Relaxed structures from a DFT study of interstitial O in amorphous In-Ga-Zn oxide (In:Ga:Zn = 1:1:2)

They can include metastable forms and reference structures, such as a clean host or a free molecule. Learned potentials proposed many of the starting structures, and made any amorphous part.

A periodic cell (Ga18In18O91Zn36, charge -2), relaxed in r2SCAN:
163
Lattice="12.7258 0 0 0 12.7258 0 0 0 12.7258" pbc="T T T"
In 6.517 5.93 0.05
Zn 6.27 10.171 0.019
O 7.216 11.814 0.019
In 3.502 2.231 0.141
Zn 10.816 7.221 0.107
O 9.998 12.179 0.218
O 12.476 1.019 0.344
O 4.371 4.103 0.268
Ga 0.666 8.816 0.328
O 9.907 2.415 0.363
O 7.528 7.758 0.54
Zn 0.734 5.588 0.608
O 2.348 8.458 0.849
O 12.357 10.329 0.769
Ga 8.307 3.113 0.978
O 12.565 7.316 1.064
In 0.973 12.13 1.089
O 6.977 1.834 1.155
O 12.251 4.24 1.251
O 2.214 1.242 1.435
Zn 3.62 9.748 1.509
Zn 8.554 11.575 1.485
Zn 10.806 0.828 1.577
O 2.532 5.538 1.619
O 9.519 9.704 1.551
Zn 0.443 2.533 1.74
Ga 8.776 8.047 1.929
O 5.653 9.812 1.859
O 5.606 5.893 1.996
O 10.139 6.8 1.954
Ga 4.193 4.691 2.144
Zn 10.667 4.84 2.335
O 2.457 11.057 2.374
O 8.881 4.016 2.47
Zn 2.406 7.309 2.452
In 11.191 10.553 2.631
O 4.421 2.819 2.672
O 5.028 0.006 2.829
Zn 3.176 0.141 2.806
In 5.758 7.81 2.847
Zn 6.065 1.605 2.907
O 11.688 1.942 2.933
O 10.022 12.215 2.89
Zn 11.938 7.24 3.043
O 0.017 12.067 2.98
O 3.798 8.384 3.208
Ga 5.876 11.149 3.187
O 7.583 11.723 3.181
O 7.745 7.913 3.426
O 1.448 2.951 3.526
O 11.912 9.014 3.766
O 11.719 5.393 3.92
O 3.475 4.862 4.047
O 1.217 6.981 3.986
Ga 3.235 2.984 4.076
Ga 8.095 3.816 4.114
Zn 0.332 1.095 4.189
In 1.061 4.905 4.204
In 1.225 10.82 4.206
O 7.243 2.186 4.328
Zn 10.677 2.417 4.44
Ga 8.941 11.97 4.431
O 2.132 0.112 4.53
O 6.951 5.011 4.837
O 5.424 10.394 4.757
O 5.574 7.397 5.037
O 9.566 0.913 5.186
O 9.577 3.771 5.202
In 7.661 6.932 5.306
In 4.09 8.898 5.309
O 9.557 10.451 5.337
Zn 4.401 5.893 5.421
Zn 10.595 5.419 5.546
O 2.077 9.421 5.464
Ga 1.409 7.672 5.743
O 12.448 10.921 5.657
O 12.163 1.91 5.809
O 3.37 2.335 5.762
O 9.745 7.155 5.769
In 11.223 9.179 5.818
Ga 7.889 1.386 5.965
Ga 3.001 0.537 6.1
O 7.668 12.261 6.078
O 1.321 4.593 6.224
Zn 5.958 11.216 6.432
Zn 6.455 3.971 6.499
O 3.032 7.116 6.473
O 12.489 7.588 6.516
O 4.623 12.631 6.675
Zn 10.758 1.027 6.8
O 6.583 2.123 7.047
Zn 0.012 3.348 6.996
O 4.834 4.86 6.981
In 3 3.82 7.329
O 4.501 9.708 7.256
In 9.012 10.965 7.32
Zn 0.229 11.645 7.322
O 11.109 4.535 7.352
O 7.431 7.375 7.375
O 1.893 12.715 7.444
O 7.964 4.739 7.539
O 9.191 1.929 7.735
Zn 9.309 7.605 7.683
O 7.084 10.282 7.85
O 11.087 12.18 7.805
Ga 5.353 1.047 7.922
Zn 12.008 6.298 7.942
Zn 6.075 8.663 7.862
O 10.264 9.327 7.88
Ga 9.465 3.781 7.968
O 1.279 2.894 8.439
Zn 3.431 6.755 8.402
In 2.924 10.305 8.362
O 4.013 2.146 8.52
O 0.91 10.313 8.597
In 6.708 5.825 8.849
O 5.265 7.323 9.033
Zn 8.058 1.034 9.137
O 0.691 6.098 9.13
O 10.47 6.943 9.117
O 6.311 0.155 9.185
O 3.18 4.95 9.181
In 2.271 1.112 9.258
O 8.838 11.894 9.304
O 2.933 8.449 9.628
Ga 10.655 12.199 9.584
Zn 6.977 11.09 9.651
O 3.377 11.891 9.742
O 9.367 4.034 9.827
Zn 10.864 8.884 9.783
Zn 4.336 3.546 10.007
O 6.086 4.201 10.014
In 1.295 4.317 10.099
O 0.591 0.27 10.181
Zn 1.331 7.406 10.347
Ga 9.654 5.793 10.354
O 10.713 1.062 10.465
O 7.937 6.535 10.51
O 11.312 10.754 10.493
In 0.711 10.863 10.576
Zn 7.688 3.496 10.751
In 4.718 8.478 10.766
O 6.701 9.517 10.832
O 2.795 2.612 10.923
O 7.695 1.544 11.138
Ga 12.374 1.422 11.247
O 12.562 3.225 11.158
O 0.395 8.829 11.224
Zn 8.128 8.283 11.403
Ga 3.719 11.766 11.539
O 1.645 5.812 11.639
O 10.042 8.611 11.611
O 10.666 5.614 11.836
Zn 9.398 0.905 11.866
O 4.859 6.878 12.028
O 4.39 10.15 12.109
O 1.98 11.486 12.131
O 4.675 0.551 12.21
Zn 11.135 3.821 12.328
Ga 6.536 0.735 12.42
Zn 3.375 5.754 12.414
Zn 10.553 10.388 12.388
O 7.758 4.363 12.505

A periodic cell (Ga18In18O91Zn36, charge -2), relaxed in HSE06:
163
Lattice="12.7258 0 0 0 12.7258 0 0 0 12.7258" pbc="T T T"
Zn 6.242 10.196 0.019
O 7.208 11.821 0.035
In 3.482 2.209 0.097
In 6.529 5.944 0.099
Zn 10.816 7.223 0.103
O 9.993 12.181 0.222
O 12.486 1.011 0.345
O 4.343 4.059 0.294
Ga 0.673 8.823 0.331
O 9.9 2.427 0.36
O 7.545 7.747 0.55
Zn 0.741 5.601 0.609
O 12.363 10.333 0.772
O 2.341 8.47 0.878
Ga 8.304 3.116 0.978
O 12.565 7.327 1.058
In 0.984 12.135 1.092
O 6.978 1.838 1.151
O 12.249 4.248 1.242
O 2.226 1.251 1.423
Zn 8.562 11.559 1.488
Zn 10.816 0.812 1.579
O 2.539 5.545 1.607
Zn 3.614 9.74 1.552
O 9.529 9.696 1.557
Zn 0.427 2.541 1.743
O 10.138 6.806 1.949
Ga 8.779 8.051 1.943
O 5.644 9.805 1.867
O 5.581 5.897 2.004
Ga 4.178 4.677 2.148
Zn 10.66 4.847 2.33
O 2.461 11.077 2.377
O 8.868 4.021 2.467
Zn 2.406 7.3 2.463
In 11.203 10.547 2.622
O 4.426 2.834 2.726
O 5.041 -0.001 2.838
Zn 3.191 0.154 2.797
Zn 6.052 1.617 2.898
O 11.686 1.933 2.935
In 5.755 7.805 2.867
O 10.032 12.196 2.897
Zn 11.925 7.245 3.044
O 0.024 12.058 2.971
O 3.808 8.368 3.217
Ga 5.883 11.143 3.191
O 7.596 11.684 3.189
O 7.735 7.894 3.426
O 1.44 2.968 3.53
O 11.867 9.013 3.775
O 11.713 5.389 3.916
O 3.441 4.88 4.039
O 1.2 6.971 3.984
Ga 3.218 3.009 4.094
Ga 8.09 3.814 4.113
Zn 0.34 1.12 4.198
In 1.037 4.907 4.219
In 1.241 10.859 4.208
O 7.248 2.182 4.314
Zn 10.667 2.391 4.448
Ga 8.948 11.956 4.431
O 2.14 0.131 4.527
O 6.956 5.007 4.846
O 5.413 10.391 4.755
O 5.572 7.402 5.046
O 9.549 0.899 5.192
O 9.57 3.759 5.187
In 7.653 6.919 5.308
In 4.087 8.902 5.307
Zn 4.376 5.906 5.413
O 2.082 9.416 5.398
O 9.574 10.465 5.36
Zn 10.579 5.403 5.539
Ga 1.402 7.692 5.722
O 12.486 10.919 5.666
O 12.144 1.909 5.816
O 3.352 2.346 5.766
O 9.725 7.131 5.754
In 11.245 9.213 5.825
Ga 7.865 1.372 5.94
Ga 2.996 0.554 6.105
O 7.66 12.253 6.075
O 1.307 4.584 6.221
Zn 5.945 11.221 6.427
Zn 6.436 3.981 6.521
O 3.018 7.137 6.465
O 12.493 7.616 6.515
O 4.611 12.637 6.675
Zn 10.736 1.023 6.809
O 4.788 4.844 6.95
O 6.58 2.117 7.028
Zn 12.724 3.344 7.004
In 2.975 3.814 7.326
O 4.488 9.693 7.255
In 8.993 10.956 7.318
Zn 0.255 11.658 7.333
O 1.86 0.072 7.433
O 11.096 4.538 7.352
O 7.439 7.37 7.368
O 7.955 4.737 7.55
Zn 9.324 7.601 7.653
O 9.192 1.937 7.751
Zn 6.079 8.652 7.839
O 7.074 10.28 7.843
O 11.108 12.184 7.808
Ga 5.353 1.048 7.915
Zn 12.018 6.306 7.936
O 10.256 9.335 7.867
Ga 9.457 3.782 7.974
O 1.273 2.908 8.446
Zn 3.468 6.739 8.383
In 2.961 10.25 8.429
O 4.008 2.138 8.509
O 0.958 10.332 8.608
In 6.753 5.843 8.876
O 5.29 7.316 9.034
Zn 8.059 1.025 9.134
O 10.473 6.952 9.105
O 6.313 0.153 9.171
In 2.265 1.122 9.248
O 3.165 4.947 9.163
O 0.665 6.094 9.159
O 8.847 11.886 9.287
O 2.968 8.418 9.645
Zn 6.979 11.085 9.64
Ga 10.659 12.193 9.574
O 3.377 11.88 9.739
O 9.36 4.048 9.827
Zn 10.844 8.891 9.771
Zn 4.341 3.554 9.962
O 6.095 4.201 9.979
In 1.29 4.321 10.095
O 0.614 0.273 10.196
Ga 9.674 5.801 10.343
Zn 1.345 7.396 10.362
O 10.726 1.041 10.473
O 7.966 6.546 10.505
O 11.327 10.755 10.482
In 0.716 10.872 10.578
Zn 7.68 3.508 10.762
In 4.75 8.449 10.776
O 6.703 9.514 10.839
O 2.801 2.607 10.9
O 7.692 1.545 11.138
Ga 12.382 1.415 11.249
O 12.573 3.214 11.154
O 0.437 8.847 11.231
Zn 8.134 8.283 11.416
Ga 3.715 11.756 11.533
O 1.661 5.794 11.638
O 10.047 8.623 11.607
O 10.665 5.618 11.832
Zn 9.407 0.918 11.869
O 4.883 6.843 12.014
O 4.387 10.138 12.079
O 1.979 11.495 12.131
O 4.677 0.542 12.2
Zn 11.147 3.825 12.316
Ga 6.538 0.739 12.422
Zn 3.39 5.73 12.421
Zn 10.571 10.398 12.383
O 7.722 4.363 12.52
